Relaxed crystal structures

La3BiO6 (Ia-3), relaxed in r2SCAN:
{"group": "Ia-3", "cell": {"a": 11.315}, "sites": [["Bi", "8b", 0.25, 0.25, 0.25], ["La", "24d", 0.9689, 0, 0.25], ["O", "48e", 0.3885, 0.1504, 0.3791]]}

La10MgTi7O30 (P3), relaxed in r2SCAN:
{"group": "P3", "cell": {"a": 5.571, "c": 22.079}, "sites": [["La", "1a", 0, 0, 0], ["La", "1a", 0, 0, 0.1788], ["La", "1a", 0, 0, 0.4845], ["La", "1a", 0, 0, 0.6727], ["La", "1b", "1/3", "2/3", 0.0781], ["La", "1b", "1/3", "2/3", 0.3892], ["La", "1b", "1/3", "2/3", 0.5634], ["La", "1b", "1/3", "2/3", 0.8919], ["La", "1c", "2/3", "1/3", 0.2877], ["La", "1c", "2/3", "1/3", 0.7829], ["Mg", "1a", 0, 0, 0.3332], ["Ti", "1a", 0, 0, 0.8358], ["Ti", "1b", "1/3", "2/3", 0.234], ["Ti", "1b", "1/3", "2/3", 0.7298], ["Ti", "1c", "2/3", "1/3", 0.1246], ["Ti", "1c", "2/3", "1/3", 0.4386], ["Ti", "1c", "2/3", "1/3", 0.622], ["Ti", "1c", "2/3", "1/3", 0.9438], ["O", "3d", 0.0046, 0.5688, 0.9787], ["O", "3d", 0.0072, 0.4306, 0.4802], ["O", "3d", 0.1063, 0.3413, 0.2794], ["O", "3d", 0.1084, 0.7747, 0.7837], ["O", "3d", 0.3278, 0.095, 0.0852], ["O", "3d", 0.3292, 0.2307, 0.5876], ["O", "3d", 0.3346, 0.1097, 0.8808], ["O", "3d", 0.3456, 0.2387, 0.3835], ["O", "3d", 0.4374, 0.4387, 0.1801], ["O", "3d", 0.4438, 0.0019, 0.6864]]}

La2ZrO5 (Pnma), relaxed in r2SCAN:
{"group": "Pnma", "cell": {"a": 7.765, "b": 3.907, "c": 16.525}, "sites": [["La", "4c", 0.1159, 0.25, 0.0832], ["La", "4c", 0.1322, 0.25, 0.7433], ["Zr", "4c", 0.1236, 0.25, 0.4289], ["O", "4c", 0.2882, 0.25, 0.3323], ["O", "4c", 0.3516, 0.25, 0.4986], ["O", "4c", 0.3922, 0.25, 0.6738], ["O", "4c", 0.4059, 0.25, 0.9671], ["O", "4c", 0.413, 0.25, 0.1518]]}

LaB2O4Cl (P-1), relaxed in r2SCAN:
{"group": "P-1", "cell": {"a": 4.238, "b": 6.629, "c": 8.203, "alpha": 82.04, "beta": 89.29, "gamma": 72.12}, "sites": [["La", "2i", 0.2137, 0.0321, 0.2219], ["B", "2i", 0.1662, 0.3502, 0.8539], ["B", "2i", 0.4368, 0.4378, 0.1919], ["O", "2i", 0.0992, 0.4649, 0.1756], ["O", "2i", 0.1617, 0.1547, 0.9201], ["O", "2i", 0.366, 0.7626, 0.7926], ["O", "2i", 0.4773, 0.3752, 0.8199], ["Cl", "2i", 0.1479, 0.2028, 0.543]]}
